Relaxed structures from a DFT study of an O vacancy near the interface of amorphous SiO2 on amorphous InGaZnO4 (model 2)

They can include metastable forms and reference structures, such as a clean host or a free molecule. Learned potentials proposed many of the starting structures, and made any amorphous part.

A periodic cell (Ga20In20O149Si35Zn20, charge -1, net moment 1 μB), relaxed in r2SCAN:
244
Lattice="11 0 0 0 11 0 0 0 26.7144" pbc="T T T"
O 6.986 1.44 0.131
In 8.408 5.8 0.109
In -0.001 9.02 0.069
O 3.513 9.053 0.142
Zn 9.025 1.137 0.229
O 7.251 3.95 0.515
Zn 10.715 3.503 0.627
O 6.706 6.925 0.735
O 6.808 9.503 0.915
O 9.752 10.525 0.99
Zn 5.925 0.208 1.066
Ga 2.543 10.519 1.11
Zn 2.661 7.56 1.252
O 9.725 7.771 1.266
Zn 2.34 2.548 1.749
O 3.958 6.24 1.689
O 4.226 0.037 1.805
O 9.517 2.383 1.766
O 1.438 9.17 1.812
O 1.007 4.059 2.019
O 9.066 5.311 2.097
O 1.615 0.843 2.152
In 8.5 9.207 2.273
Zn 10.697 6.542 2.371
Zn 10.551 0.727 2.455
In 7.885 3.425 2.579
In 5.718 6.667 2.597
O 3.565 3.334 2.93
O 1.485 6.829 2.94
In 2.846 5.24 3.2
O 6.589 1.962 3.32
O 7.472 7.633 3.461
Ga 4.55 10.252 3.479
O 8.935 10.807 3.539
O 6.736 5.057 3.642
Ga 1.617 8.583 3.648
O 3.522 8.746 3.71
In 0.067 3.621 3.83
Ga 8.481 5.965 3.847
O 6.353 10.175 3.765
Zn 4.813 2.387 4.013
O 0.154 1.634 4.249
Zn 1.904 0.818 4.269
Ga 7.352 0.654 4.425
O 9.123 4.055 4.398
O 4.435 6.257 4.427
O 10.063 6.727 4.417
O 3.843 0.627 4.491
O 0.904 10.01 4.626
O 1.565 4.637 5.087
Zn 6.873 8.67 5.125
Zn 10.079 0.092 5.159
Ga 5.725 5.139 5.335
Ga 3.71 7.711 5.466
O 8.614 1.335 5.647
O 4.57 3.627 5.596
O 1.787 7.781 5.55
O 5.015 9.012 5.979
Ga 2.772 3.603 6.149
In 0.25 6.324 6.114
O 6.648 6.739 6.142
O 8.297 9.565 6.109
O 6.157 0.965 6.235
O 2.367 1.781 6.314
In 9.018 3.239 6.409
O 7.032 4.231 6.419
In 4.275 0.087 6.521
Ga 1.082 9.476 6.476
O 10.972 10.965 6.944
O 3.966 6.662 7.042
O 9.543 5.301 7.123
Zn 7.836 0.39 7.29
Zn 6.131 2.691 7.259
Ga 7.732 5.798 7.338
O 2.677 9.885 7.284
Ga 0.88 1.475 7.436
O 10.877 3.009 7.407
Zn 5.551 7.743 7.502
O 10.864 8.309 7.455
Ga 9.05 8.84 7.581
O 2.809 4.097 7.912
O 8.038 2.274 8.141
O 1.054 6.085 8.198
Ga 2.958 5.935 8.372
O 8.237 7.397 8.393
O 4.416 0.602 8.609
Zn 10.944 4.514 8.632
O 8.364 10.132 8.789
Zn 3.332 2.476 8.878
O 5.395 3.062 9.002
O 1.636 1.444 9.122
O 7.176 5.252 9.084
O 5.421 8.701 9.088
Ga 0.655 7.798 9.23
In 3.549 9.692 9.184
O 2.564 7.735 9.546
Ga 8.608 2.725 9.814
O 4.141 5.742 9.832
Ga 8.702 6.157 9.843
Ga 5.633 4.645 9.915
O 0.469 9.547 10.033
Zn 9.832 10.583 10.012
O 9.944 1.51 10.202
O 9.511 4.401 10.156
O 10.368 7 10.312
In 7.065 8.971 10.286
In 5.316 1.331 10.414
Ga 0.668 2.015 10.556
O 3.7 2.582 10.859
O 1.057 3.815 10.916
O 7.362 2.163 11.103
Ga 3.647 7.077 11.145
O 3.479 10.526 11.09
O 7.884 7.134 11.205
O 6.116 10.616 11.332
O 8.757 9.726 11.538
Ga 2.78 3.865 11.673
In 1.54 10.086 11.737
O 5.891 4.736 11.75
O 5.232 7.841 11.938
Zn 10.766 4.949 11.952
O 0.909 1.091 12.123
O 2.97 5.646 12.238
In 9.706 7.917 12.258
O 2.568 8.187 12.284
In 7.684 0.41 12.42
Zn 6.912 3.387 12.659
In 6.67 6.413 12.768
In 4.354 9.618 12.804
Zn 1.256 6.848 12.969
O 0.226 9.119 13.308
O 6.217 1.819 13.491
O 2.647 3.377 13.453
O 8.053 4.744 13.537
O 10.387 3.599 13.615
O 9.036 0.785 13.846
O 2.444 10.438 13.812
In 0.934 2.146 13.876
O 8.242 7.512 13.857
O 5.575 10.466 14.23
In 3.442 5.092 14.255
O 5.29 6.167 14.423
Si 1.119 9.839 14.488
Si 9.169 4.141 14.569
Si 5.62 0.99 14.757
O 0.184 0.067 15.041
Si 9.541 0.01 15.139
O 2.091 6.456 15.055
O 4.168 1.552 15.23
O 8.912 9.541 15.294
O 8.352 3.049 15.447
Si 8.164 8.126 15.353
O 3.989 8.178 15.566
O 1.628 2.481 15.735
O 9.807 5.121 15.724
Si 5.287 7.213 15.689
O 6.582 8.141 15.742
O 1.395 8.878 15.751
Si 2.475 7.717 16.008
O 6.609 1.179 16.052
Si 3.161 2.427 16.118
O 3.872 4 16.157
O 9.194 0.794 16.504
Si 8.001 1.876 16.495
O 8.845 7.322 16.569
O 5.104 6.232 16.97
Si 9.369 5.893 17.083
Si 4.651 4.749 17.423
O 2.539 7.484 17.6
O 3.176 1.96 17.656
O 5.916 3.889 17.856
O 8.214 5.102 17.897
O 7.992 2.45 18.007
O 10.545 6.176 18.159
O 0.757 0.788 18.395
Si 7.398 3.854 18.513
O 3.642 4.829 18.656
Si 2.03 1.776 18.771
Si 2.574 7.912 19.159
O 9.876 9.778 19.248
O 1.41 3.188 19.256
O 2.988 9.453 19.412
Si 10.866 0.055 19.55
Si 10.858 6.551 19.712
O 1.132 7.535 19.762
O 2.904 1.077 19.949
O 3.647 7.051 19.989
O 7.367 3.893 20.124
Si 3.801 5.461 20.146
O 9.94 1.143 20.338
O 9.696 7.432 20.44
O 0.132 5.149 20.498
Si 2.572 10.597 20.497
Si 9.301 8.998 20.6
O 0.975 10.505 20.611
Si 1.267 3.992 20.656
O 5.261 5.262 20.735
O 2.658 4.749 21.03
O 7.709 9.06 20.96
Si 6.492 4.456 21.373
Si 9.403 0.602 21.781
O 0.997 2.864 21.78
O 9.837 9.992 21.824
O 7.78 0.551 21.87
O 3.219 10.462 21.941
O 5.86 3.245 22.231
Si 7.255 10.026 22.219
O 7.345 5.467 22.265
O 5.667 9.876 22.319
O 10.041 1.532 22.93
Si 4.406 10.605 23.009
Si 0.469 2.27 23.183
O 4.872 1.105 23.364
O 9.631 5.011 23.403
O 8.794 7.422 23.358
Si 8.264 5.89 23.529
Si 5.307 2.634 23.605
O 7.871 9.765 23.701
O 1.385 1.216 24.02
O 3.953 3.367 24.172
O 0.479 3.492 24.219
O 0.951 6.013 24.282
Si 8.875 8.678 24.385
O 3.875 9.912 24.355
Si 10.784 4.905 24.508
O 6.468 2.824 24.73
O 3.23 7.351 24.801
O 10.324 9.155 24.831
O 7.567 5.649 24.933
Si 2.069 6.379 25.396
Si 3.999 8.669 25.375
O 5.587 8.357 25.451
Si 1.212 1.266 25.654
Si 3.468 3.521 25.711
O 8.154 8.214 25.785
O 2.767 4.962 25.905
O 10.237 4.908 26.05
O 10.788 1.83 26.178
O 2.385 2.363 26.236
O 1.544 10.808 26.256
Si 6.381 2.905 26.358
O 4.773 3.174 26.648
O 1.314 7.152 26.594
Si 6.737 8.279 26.556

A periodic cell (Ga20In20O149Si35Zn20), relaxed in r2SCAN:
244
Lattice="11 0 0 0 11 0 0 0 26.7144" pbc="T T T"
O 6.991 1.457 0.15
In 8.412 5.796 0.1
In -0.001 9.034 0.064
O 3.521 9.057 0.145
Zn 9.032 1.154 0.227
O 7.248 3.96 0.535
Zn 10.729 3.514 0.616
O 6.72 6.922 0.743
O 6.803 9.495 0.911
Zn 5.909 0.19 1.001
O 9.75 10.542 0.99
Ga 2.548 10.524 1.102
Zn 2.674 7.565 1.242
O 9.734 7.798 1.284
Zn 2.356 2.551 1.728
O 3.972 6.245 1.69
O 4.235 0.044 1.794
O 9.54 2.399 1.777
O 1.443 9.179 1.812
O 1.021 4.073 2.017
O 9.087 5.323 2.091
O 1.629 0.849 2.154
Zn 10.718 6.553 2.348
In 8.495 9.223 2.267
Zn 10.565 0.725 2.448
In 7.901 3.432 2.58
In 5.737 6.658 2.593
O 1.5 6.834 2.935
O 3.544 3.328 2.958
In 2.854 5.246 3.189
O 6.609 1.99 3.35
O 7.483 7.636 3.464
Ga 4.572 10.255 3.461
O 8.946 10.806 3.543
O 6.764 5.066 3.649
Ga 1.629 8.59 3.636
O 3.535 8.753 3.703
In 0.078 3.607 3.807
Ga 8.506 5.976 3.835
O 6.373 10.178 3.756
Zn 4.826 2.396 4.014
O 0.169 1.631 4.245
Zn 1.926 0.825 4.261
Ga 7.363 0.661 4.43
O 9.151 4.056 4.386
O 4.462 6.261 4.414
O 10.085 6.729 4.413
O 3.867 0.625 4.479
O 0.924 10.01 4.625
O 1.561 4.643 5.073
Zn 6.898 8.676 5.126
Zn 10.098 0.082 5.151
Ga 5.745 5.148 5.342
Ga 3.724 7.717 5.443
O 1.795 7.775 5.542
O 8.641 1.324 5.646
O 4.579 3.645 5.59
O 5.035 9.01 5.958
Ga 2.779 3.615 6.133
In 0.257 6.335 6.116
O 8.325 9.544 6.121
O 6.189 0.956 6.211
O 6.674 6.746 6.164
O 2.382 1.793 6.279
In 9.03 3.233 6.389
O 7.052 4.23 6.409
In 4.308 0.075 6.497
Ga 1.103 9.466 6.475
O 10.992 10.952 6.938
O 3.974 6.663 7.008
O 9.572 5.289 7.072
Zn 6.156 2.679 7.247
Zn 7.864 0.374 7.293
O 10.902 2.995 7.345
Ga 7.772 5.795 7.333
O 2.701 9.887 7.263
Ga 0.906 1.465 7.404
Zn 5.547 7.74 7.493
O 10.896 8.308 7.48
Ga 9.083 8.847 7.605
O 2.801 4.121 7.892
O 8.05 2.265 8.115
O 1.062 6.086 8.192
Ga 2.979 5.963 8.363
O 8.361 7.359 8.425
O 4.434 0.62 8.553
Zn 0.037 4.455 8.593
O 8.372 10.117 8.8
Zn 3.344 2.505 8.856
O 5.404 3.056 8.974
O 5.451 8.755 9.04
O 1.654 1.462 9.09
O 7.189 5.264 9.061
In 3.561 9.714 9.171
Ga 0.689 7.782 9.262
O 2.585 7.751 9.511
Ga 8.608 2.7 9.793
O 4.207 5.799 9.777
Ga 8.741 6.11 9.84
Ga 5.644 4.639 9.882
Zn 9.827 10.576 10.032
O 9.538 4.376 10.062
O 0.44 9.498 10.084
O 9.96 1.507 10.165
In 5.26 1.305 10.409
In 7.026 8.892 10.35
Ga 0.68 2.031 10.526
O 10.518 6.868 10.459
O 3.723 2.647 10.834
O 1.087 3.864 10.765
O 3.519 10.707 11.009
O 7.36 2.124 11.071
Ga 3.713 7.089 11.159
O 8.006 7.083 11.226
O 6.109 10.607 11.33
O 8.717 9.717 11.537
Ga 2.767 3.902 11.646
O 5.98 4.713 11.695
Zn 10.904 5.18 11.652
In 1.619 10.086 11.73
O 5.439 7.828 11.824
O 0.906 1.09 12.069
O 3.089 5.643 12.182
O 2.866 8.378 12.212
In 9.712 7.965 12.288
In 7.677 0.409 12.412
Zn 6.903 3.34 12.642
In 4.467 9.651 12.678
In 6.725 6.348 12.762
O 0.204 9.11 13.197
O 2.506 3.433 13.414
O 6.201 1.787 13.477
O 8.054 4.618 13.59
O 2.317 10.516 13.828
O 8.932 0.754 13.921
In 0.984 1.987 13.908
O 10.421 3.426 13.891
O 8.251 7.45 13.878
Zn 0.264 5.785 14.039
In 3.375 5.128 14.198
O 5.536 10.447 14.221
O 5.272 6.099 14.368
Si 1.035 9.782 14.441
Si 5.595 0.968 14.748
Si 9.128 4.006 14.652
O 0.091 10.973 15.066
O 4.152 1.562 15.198
O 1.881 6.208 15.247
Si 9.458 10.959 15.193
O 8.845 9.478 15.329
O 3.824 7.987 15.434
Si 8.063 8.085 15.359
Si 5.208 7.16 15.618
O 6.46 8.15 15.637
O 1.261 8.727 15.64
O 8.294 3.062 15.652
O 9.821 5.177 15.673
O 1.644 2.443 15.751
Si 2.338 7.599 16.003
O 6.562 1.123 16.059
Si 3.176 2.428 16.129
O 3.874 4 16.132
O 9.13 0.729 16.569
Si 7.929 1.8 16.593
O 8.642 7.239 16.603
O 5.087 6.232 16.937
Si 9.34 5.88 17.1
Si 4.651 4.746 17.401
O 2.487 7.528 17.598
O 3.211 1.967 17.669
O 5.939 3.919 17.833
O 8.327 4.944 17.92
O 7.871 2.318 18.121
O 10.534 6.268 18.118
O 0.774 0.793 18.397
Si 7.386 3.79 18.549
O 3.653 4.827 18.643
Si 2.048 1.782 18.771
O 1.415 3.194 19.241
Si 2.56 7.936 19.162
O 9.885 9.792 19.249
O 2.977 9.473 19.42
Si 10.873 0.071 19.553
Si 10.845 6.577 19.696
O 1.128 7.545 19.782
O 3.655 7.066 19.949
O 2.911 1.094 19.963
O 7.338 3.9 20.15
Si 3.792 5.477 20.129
O 9.94 1.157 20.338
O 0.1 5.151 20.441
O 9.68 7.446 20.43
Si 2.57 10.615 20.511
Si 1.25 4.011 20.631
Si 9.296 9.015 20.597
O 0.973 10.53 20.628
O 5.235 5.276 20.756
O 2.627 4.79 21.004
O 7.706 9.081 20.958
Si 6.468 4.475 21.392
Si 9.407 0.616 21.782
O 0.987 2.897 21.774
O 9.833 10.003 21.826
O 7.784 0.568 21.884
O 3.215 10.471 21.956
Si 7.256 10.043 22.221
O 5.847 3.262 22.254
O 7.331 5.488 22.272
O 5.668 9.897 22.323
O 10.052 1.541 22.932
Si 4.406 10.617 23.017
Si 0.475 2.288 23.175
O 4.863 1.117 23.387
O 9.622 5.01 23.405
O 8.804 7.426 23.364
Si 8.26 5.898 23.53
Si 5.298 2.644 23.622
O 7.865 9.766 23.707
O 1.396 1.237 24.02
O 3.947 3.381 24.191
O 0.483 3.501 24.225
O 0.942 6.026 24.286
Si 8.878 8.686 24.383
O 3.886 9.918 24.365
Si 10.781 4.912 24.503
O 6.458 2.835 24.751
O 3.224 7.356 24.808
O 10.323 9.174 24.835
O 7.563 5.654 24.936
Si 2.059 6.388 25.4
Si 4.003 8.669 25.374
O 5.587 8.34 25.455
Si 1.214 1.277 25.65
Si 3.464 3.537 25.725
O 8.164 8.211 25.789
O 2.753 4.973 25.925
O 10.24 4.917 26.053
O 10.791 1.839 26.183
O 2.384 2.373 26.255
O 1.544 10.818 26.256
Si 6.375 2.919 26.374
O 1.307 7.161 26.603
Si 6.744 8.269 26.55
O 4.767 3.19 26.672

A periodic cell (Ga20In20O149Si35Zn20, charge +2), relaxed in HSE06:
244
Lattice="11 0 0 0 11 0 0 0 26.7144" pbc="T T T"
In 10.987 9.04 0.022
O 3.527 9.052 0.099
Zn 9.034 1.143 0.2
O 6.977 1.392 0.156
Zn 10.764 3.507 0.516
O 7.236 3.872 0.505
O 6.697 6.841 0.714
Zn 5.873 0.065 0.886
O 6.809 9.407 0.894
O 9.748 10.548 0.988
Ga 2.558 10.499 1.079
Zn 2.682 7.567 1.171
O 9.768 7.859 1.279
Zn 2.423 2.525 1.671
O 3.941 6.261 1.717
O 9.605 2.426 1.807
O 1.48 9.139 1.796
O 4.248 10.981 1.794
O 1.068 4.058 1.928
O 9.057 5.317 1.993
O 1.667 0.833 2.146
Zn 10.729 6.543 2.219
In 8.501 9.203 2.24
Zn 10.6 0.665 2.407
In 7.899 3.413 2.537
In 5.711 6.658 2.573
O 3.52 3.301 3.003
O 1.448 6.792 3.02
In 2.833 5.219 3.146
O 6.643 2.014 3.4
O 7.416 7.641 3.421
Ga 4.569 10.237 3.473
In 0.009 3.469 3.575
O 6.759 5.061 3.606
Ga 1.644 8.575 3.605
O 8.935 10.744 3.553
Ga 8.465 6 3.685
O 3.529 8.735 3.766
O 6.355 10.164 3.819
Zn 4.839 2.379 4.019
Zn 1.94 0.801 4.249
O 0.172 1.576 4.225
O 9.199 4.056 4.32
O 9.975 6.838 4.263
Ga 7.382 0.637 4.405
O 4.448 6.224 4.449
O 3.877 0.608 4.505
O 0.96 9.963 4.634
O 1.528 4.574 4.99
Zn 10.12 0.038 5.131
Zn 6.913 8.66 5.152
Ga 5.794 5.136 5.309
Ga 3.714 7.677 5.471
O 8.649 1.27 5.645
O 4.623 3.646 5.634
O 1.754 7.719 5.606
In 0.269 6.213 5.691
O 5.033 8.954 6.005
Ga 2.79 3.618 6.076
O 6.201 0.926 6.239
O 6.681 6.732 6.168
O 8.342 9.465 6.241
O 2.361 1.831 6.287
In 9.077 3.175 6.304
O 7.17 4.229 6.354
In 4.357 0.023 6.495
Ga 1.147 9.477 6.488
O 9.73 5.285 6.884
O 0.028 10.972 6.906
O 3.87 6.693 7.102
Zn 6.188 2.695 7.182
Ga 7.898 5.807 7.212
Zn 7.873 0.305 7.285
O 2.735 9.92 7.293
Ga 0.898 1.488 7.407
O 10.807 2.958 7.482
Zn 5.518 7.668 7.534
O 0.011 8.441 7.657
Ga 9.153 8.791 7.708
O 2.652 4.141 7.838
O 8.026 2.229 8.109
Ga 2.883 5.904 8.402
O 8.667 7.152 8.415
Zn 10.932 4.582 8.494
O 4.46 0.683 8.581
Zn 3.295 2.531 8.822
O 1.04 6.131 8.789
O 5.366 3.135 8.874
O 6.916 5.439 8.876
O 8.359 10.019 8.891
O 5.483 8.762 9.046
O 1.66 1.414 9.101
In 3.663 9.825 9.196
Ga 0.821 7.918 9.28
O 2.631 8.03 9.686
Ga 8.588 2.644 9.776
Ga 5.504 4.681 9.842
O 4.049 5.816 9.848
Ga 8.336 6.004 9.875
O 9.359 4.441 10.09
O 9.95 1.485 10.175
Zn 9.668 10.588 10.214
In 5.334 1.498 10.345
In 6.937 9.039 10.428
Ga 0.685 1.961 10.533
O 0.056 9.118 10.525
O 3.786 2.857 10.777
O 0.994 3.744 10.929
O 7.328 2.188 11.086
O 3.364 10.635 11.083
Ga 3.698 7.166 11.181
O 8.033 7.213 11.178
O 5.971 10.757 11.305
O 6.107 4.889 11.576
Ga 2.702 3.972 11.668
O 8.53 9.834 11.699
In 1.531 10.048 11.811
Zn 10.544 4.684 11.901
O 5.365 7.959 11.855
O 0.848 1.038 12.108
O 10.873 6.532 12.201
O 2.988 5.732 12.268
In 9.641 8.173 12.373
O 2.776 8.315 12.391
In 7.426 0.461 12.609
Zn 6.939 3.486 12.608
In 6.718 6.489 12.787
In 4.354 9.772 12.773
Zn 1.437 7.084 13.169
O 2.595 3.445 13.422
O 0.336 9.021 13.443
O 6.123 2.033 13.527
O 8.095 4.792 13.512
O 10.369 3.59 13.604
O 8.958 0.791 13.844
O 2.419 10.54 13.84
In 0.943 2.14 13.85
O 8.222 7.566 13.868
O 5.668 10.646 14.108
In 3.416 5.113 14.301
O 5.263 6.236 14.369
Si 9.172 4.164 14.581
Si 1.146 9.91 14.581
Si 5.582 1.14 14.778
O 0.132 0.113 15.003
Si 9.492 0.043 15.139
O 2.103 6.57 15.051
O 4.101 1.569 15.239
O 8.924 9.55 15.273
O 8.349 3.068 15.426
Si 8.158 8.151 15.386
O 4.013 8.235 15.593
O 1.594 2.52 15.696
O 9.815 5.142 15.715
Si 5.284 7.238 15.683
O 6.577 8.168 15.741
O 1.47 9 15.859
O 6.573 1.269 16.052
Si 3.105 2.452 16.143
Si 2.511 7.795 16.073
O 3.831 4.018 16.157
O 9.14 0.804 16.502
Si 7.986 1.922 16.503
O 8.856 7.332 16.56
O 5.089 6.221 16.918
Si 9.369 5.9 17.091
Si 4.634 4.76 17.431
O 2.57 7.473 17.63
O 3.114 1.968 17.658
O 5.905 3.899 17.826
O 8.186 5.125 17.862
O 7.996 2.489 18
O 10.539 6.168 18.159
O 0.719 0.788 18.401
Si 7.38 3.884 18.502
O 3.633 4.853 18.657
Si 1.985 1.769 18.792
Si 2.571 7.907 19.196
O 9.849 9.774 19.238
O 1.377 3.187 19.261
O 2.976 9.447 19.421
Si 10.835 0.045 19.556
Si 10.844 6.546 19.716
O 1.12 7.522 19.756
O 2.875 1.068 19.947
O 3.634 7.045 20.03
O 7.348 3.909 20.1
Si 3.774 5.455 20.166
O 9.908 1.126 20.347
O 9.68 7.428 20.424
O 0.105 5.146 20.5
Si 2.544 10.589 20.498
Si 9.278 8.988 20.582
O 0.948 10.493 20.605
Si 1.235 3.991 20.657
O 5.224 5.227 20.751
O 7.689 9.042 20.936
O 2.626 4.739 21.029
Si 6.484 4.457 21.356
Si 9.379 0.577 21.785
O 0.964 2.866 21.782
O 9.807 9.969 21.818
O 7.761 0.522 21.896
O 3.182 10.453 21.945
O 5.911 3.24 22.243
O 7.348 5.499 22.194
Si 7.234 9.993 22.197
O 5.644 9.858 22.276
O 10.027 1.498 22.937
Si 4.397 10.59 22.97
Si 0.443 2.251 23.168
O 4.858 1.089 23.329
O 9.611 4.966 23.363
O 8.839 7.379 23.356
Si 8.258 5.866 23.465
Si 5.316 2.602 23.577
O 7.816 9.69 23.691
O 1.373 1.204 24.009
O 3.973 3.35 24.152
O 0.453 3.46 24.227
O 0.937 5.987 24.259
O 3.907 9.898 24.336
Si 8.857 8.642 24.361
Si 10.766 4.884 24.457
O 6.454 2.743 24.738
O 7.512 5.59 24.842
O 3.206 7.338 24.783
O 10.276 9.182 24.832
Si 4.004 8.644 25.328
Si 2.055 6.353 25.364
O 5.578 8.289 25.444
Si 1.209 1.252 25.628
Si 3.471 3.506 25.671
O 8.157 8.118 25.765
O 2.77 4.944 25.882
O 10.207 4.909 26.003
O 10.792 1.81 26.181
O 2.385 2.348 26.222
Si 6.351 2.835 26.348
O 1.527 10.8 26.258
Si 6.741 8.188 26.523
O 4.752 3.139 26.646
O 1.305 7.115 26.582
In 8.328 5.68 26.703

A periodic cell (Ga20In20O149Si35Zn20, charge +1, net moment 1 μB), relaxed in HSE06:
244
Lattice="11 0 0 0 11 0 0 0 26.7144" pbc="T T T"
In 8.352 5.673 0.044
O 6.967 1.381 0.123
In 0.012 9.014 0.07
O 3.538 9.048 0.12
Zn 9.03 1.117 0.198
O 7.241 3.872 0.525
Zn 10.721 3.486 0.605
O 6.731 6.849 0.74
Zn 5.884 0.078 0.92
O 6.821 9.412 0.922
O 9.761 10.524 0.987
Ga 2.56 10.511 1.097
Zn 2.701 7.56 1.223
O 9.803 7.826 1.344
Zn 2.357 2.561 1.713
O 3.994 6.26 1.739
O 9.523 2.367 1.757
O 1.484 9.157 1.816
O 4.249 10.986 1.805
O 0.996 4.06 2.023
O 1.65 0.844 2.149
O 9.06 5.305 2.058
Zn 10.742 6.496 2.318
In 8.525 9.194 2.257
Zn 10.569 0.715 2.42
In 7.91 3.402 2.575
In 5.767 6.64 2.604
O 3.502 3.324 3.005
O 1.508 6.811 2.97
In 2.874 5.253 3.205
O 6.615 1.996 3.38
O 7.486 7.617 3.472
Ga 4.563 10.237 3.484
O 8.932 10.766 3.539
Ga 1.63 8.569 3.636
O 6.773 5.053 3.66
In 0.087 3.568 3.804
Ga 8.516 5.956 3.799
O 3.52 8.744 3.772
O 6.352 10.154 3.813
Zn 4.819 2.38 4.015
Zn 1.914 0.772 4.236
O 0.165 1.599 4.238
Ga 7.371 0.634 4.394
O 9.163 4.007 4.362
O 10.087 6.671 4.416
O 3.855 0.609 4.496
O 4.46 6.245 4.457
O 0.923 9.963 4.646
Zn 10.094 0.049 5.142
O 1.542 4.608 5.097
Zn 6.901 8.656 5.152
Ga 5.765 5.134 5.343
Ga 3.71 7.699 5.478
O 8.613 1.277 5.643
O 4.593 3.634 5.615
O 1.765 7.744 5.603
O 5.021 8.986 6.008
Ga 2.785 3.581 6.12
In 0.274 6.269 6.084
O 6.657 6.725 6.199
O 8.326 9.513 6.182
O 6.149 0.948 6.253
O 2.37 1.778 6.308
In 9.005 3.177 6.359
O 7.078 4.221 6.415
In 4.297 0.06 6.509
Ga 1.104 9.431 6.509
O 10.983 10.919 6.929
O 9.595 5.229 7.035
O 3.914 6.676 7.075
Zn 6.13 2.688 7.237
Zn 7.813 0.327 7.275
Ga 7.803 5.783 7.322
O 2.696 9.903 7.289
Ga 0.88 1.434 7.399
O 10.838 2.93 7.384
Zn 5.523 7.713 7.518
O 10.935 8.358 7.65
Ga 9.109 8.842 7.66
O 2.769 4.077 7.882
O 8.006 2.218 8.121
O 1.021 6.06 8.263
Ga 2.915 5.889 8.361
O 8.486 7.28 8.383
Zn 10.905 4.459 8.547
O 4.416 0.644 8.597
O 8.304 10.069 8.85
Zn 3.282 2.459 8.851
O 5.39 3.128 8.97
O 1.613 1.37 9.1
O 7.112 5.354 9.053
O 5.383 8.718 9.079
In 3.547 9.739 9.178
Ga 0.606 7.691 9.382
O 2.486 7.835 9.641
Ga 8.559 2.655 9.789
O 4.065 5.769 9.84
Ga 5.597 4.71 9.881
Ga 8.659 6.132 9.882
O 9.422 4.344 10.069
Zn 9.663 10.623 10.141
O 9.94 1.509 10.176
In 5.317 1.452 10.358
In 6.913 9.026 10.378
Ga 0.672 1.985 10.524
O 0.088 9.283 10.482
O 10.457 6.697 10.623
O 3.686 2.667 10.816
O 1.055 3.788 10.843
O 3.361 10.571 11.048
O 7.316 2.174 11.103
Ga 3.64 7.134 11.149
O 7.899 7.231 11.162
O 5.962 10.721 11.321
Ga 2.757 3.948 11.636
O 8.527 9.839 11.635
O 5.918 4.839 11.699
Zn 10.639 4.831 11.723
In 1.512 10.098 11.788
O 5.288 7.931 11.87
O 0.864 1.103 12.118
O 2.9 5.728 12.246
In 9.672 8.152 12.166
O 2.71 8.299 12.342
In 7.452 0.451 12.571
Zn 6.91 3.474 12.618
In 4.353 9.729 12.748
In 6.699 6.487 12.75
Zn 1.432 7.112 13.23
O 2.646 3.438 13.407
O 0.312 8.934 13.446
O 6.124 1.992 13.513
O 10.419 3.737 13.516
O 8.073 4.809 13.486
O 8.985 0.813 13.804
In 0.937 2.226 13.822
O 8.321 7.537 13.795
O 2.406 10.493 13.802
O 5.64 10.612 14.126
In 3.437 5.114 14.263
O 5.262 6.215 14.358
Si 9.193 4.213 14.519
Si 1.138 9.87 14.556
Si 5.585 1.111 14.768
O 0.136 0.076 14.974
Si 9.499 0.048 15.098
O 2.148 6.561 15.08
O 4.11 1.558 15.246
O 8.886 9.578 15.229
Si 8.214 8.135 15.303
O 8.415 3.07 15.355
O 4.054 8.238 15.598
O 1.596 2.527 15.679
O 9.821 5.159 15.695
Si 5.313 7.221 15.661
O 6.629 8.111 15.66
O 1.498 8.989 15.847
O 6.598 1.295 16.026
Si 3.11 2.455 16.127
Si 2.554 7.8 16.08
O 3.838 4.018 16.152
Si 8.021 1.948 16.449
O 9.164 0.819 16.464
O 8.915 7.366 16.518
O 5.117 6.218 16.911
Si 9.38 5.926 17.066
Si 4.646 4.76 17.418
O 3.11 1.975 17.646
O 2.612 7.495 17.641
O 5.914 3.896 17.823
O 8.174 5.173 17.835
O 8.042 2.539 17.943
O 10.54 6.169 18.158
O 0.735 0.787 18.412
Si 7.399 3.909 18.476
O 3.655 4.865 18.654
Si 2 1.773 18.793
Si 2.595 7.915 19.208
O 1.393 3.187 19.271
O 9.876 9.775 19.257
O 3.002 9.453 19.444
Si 10.858 0.048 19.572
Si 10.861 6.549 19.711
O 1.135 7.529 19.744
O 2.902 1.075 19.943
O 3.648 7.048 20.048
O 7.37 3.923 20.08
Si 3.801 5.457 20.167
O 9.93 1.129 20.36
O 9.703 7.429 20.434
O 0.135 5.154 20.499
Si 2.574 10.603 20.513
Si 9.304 8.99 20.602
O 0.978 10.508 20.622
Si 1.259 3.994 20.666
O 5.255 5.237 20.75
O 2.657 4.734 21.03
O 7.717 9.045 20.963
Si 6.509 4.452 21.354
Si 9.406 0.582 21.802
O 0.985 2.875 21.796
O 9.839 9.974 21.831
O 7.789 0.524 21.911
O 3.222 10.473 21.955
O 5.916 3.235 22.231
O 7.374 5.471 22.22
Si 7.267 9.996 22.228
O 5.678 9.859 22.309
O 10.052 1.509 22.948
Si 4.428 10.596 22.997
Si 0.469 2.261 23.188
O 4.891 1.095 23.35
O 9.63 4.972 23.405
O 8.833 7.382 23.372
Si 8.271 5.862 23.501
Si 5.333 2.617 23.587
O 7.865 9.705 23.715
O 1.395 1.214 24.024
O 3.982 3.353 24.159
O 0.478 3.47 24.241
O 0.947 5.992 24.294
Si 8.886 8.636 24.391
O 3.93 9.898 24.355
Si 10.783 4.885 24.504
O 6.475 2.784 24.736
O 3.226 7.344 24.787
O 7.535 5.603 24.884
O 10.318 9.141 24.859
Si 2.079 6.364 25.386
Si 4.02 8.645 25.355
O 5.596 8.29 25.468
Si 1.224 1.263 25.648
Si 3.484 3.511 25.686
O 8.178 8.136 25.795
O 2.798 4.956 25.894
O 10.223 4.895 26.047
O 10.804 1.814 26.19
O 2.39 2.369 26.238
O 1.557 10.811 26.262
Si 6.366 2.842 26.352
Si 6.76 8.196 26.55
O 4.769 3.141 26.646
O 1.338 7.127 26.602
